Relaxed surfaces of HfTi3N2 (Amm2)

Miller indices refer to the conventional cell with roughly a = 3.1 Å, b = 7.0 Å, c = 7.3 Å. A slab's termination, or an adsorbate's site, needn't be the most stable one. Unless it was free, the lattice is the bulk crystal's, which may come from another functional.

A (010) slab with Cl added as an adsorbate (ClHf6N12Ti18), relaxed in r2SCAN with the first 24 atoms held:
37
Lattice="6.1717 0 0 0 7.2578 0 0 0 24.8037" pbc="T T F"
Ti 1.543 2.208 6.398
Ti 4.629 2.208 6.398
N 1.543 5.644 7.598
N 4.629 5.644 7.598
Hf 0 7.195 7.553
Hf 3.086 7.195 7.553
N 0 2.166 7.663
N 3.086 2.166 7.663
Ti 0 4.291 7.765
Ti 3.086 4.291 7.765
Ti 1.543 2.071 9.065
Ti 4.629 2.071 9.065
Ti 1.543 5.829 9.76
Ti 4.629 5.829 9.76
Ti 0 0.654 11.152
Ti 3.086 0.654 11.152
N 1.543 2.069 11.152
N 4.629 2.069 11.152
Hf 0 3.65 11.152
Hf 3.086 3.65 11.152
N 0 5.849 11.152
N 3.086 5.849 11.152
Ti 1.543 5.829 12.544
Ti 4.629 5.829 12.544
Ti 1.534 2.071 13.251
Ti 4.638 2.071 13.251
Ti 0 4.275 14.525
Ti 3.086 4.293 14.45
N 0 2.154 14.646
N 3.086 2.164 14.667
N 1.539 5.632 14.7
N 4.633 5.632 14.7
Hf 3.086 7.179 14.694
Hf 0 7.185 14.751
Ti 1.556 2.208 15.952
Ti 4.616 2.208 15.952
Cl 3.086 2.604 17.801

A (010) slab with OH added as an adsorbate (HHf6N12OTi18), relaxed in r2SCAN with the first 24 atoms held:
38
Lattice="6.1717 0 0 0 7.2578 0 0 0 24.8037" pbc="T T F"
Ti 1.543 2.208 6.398
Ti 4.629 2.208 6.398
N 1.543 5.644 7.598
N 4.629 5.644 7.598
Hf 0 7.195 7.553
Hf 3.086 7.195 7.553
N 0 2.166 7.663
N 3.086 2.166 7.663
Ti 0 4.291 7.765
Ti 3.086 4.291 7.765
Ti 1.543 2.071 9.065
Ti 4.629 2.071 9.065
Ti 1.543 5.829 9.76
Ti 4.629 5.829 9.76
Ti 0 0.654 11.152
Ti 3.086 0.654 11.152
N 1.543 2.069 11.152
N 4.629 2.069 11.152
Hf 0 3.65 11.152
Hf 3.086 3.65 11.152
N 0 5.849 11.152
N 3.086 5.849 11.152
Ti 1.543 5.829 12.544
Ti 4.629 5.829 12.544
Ti 1.524 2.07 13.251
Ti 4.648 2.07 13.251
Ti 3.086 4.293 14.439
Ti 0 4.272 14.535
N 3.086 2.156 14.641
N 0 2.153 14.664
N 1.536 5.631 14.702
N 4.636 5.631 14.702
Hf 3.086 7.174 14.687
Hf 0 7.189 14.765
Ti 1.59 2.214 15.964
Ti 4.582 2.215 15.964
O 3.086 2.582 17.305
H 3.085 2.884 18.215
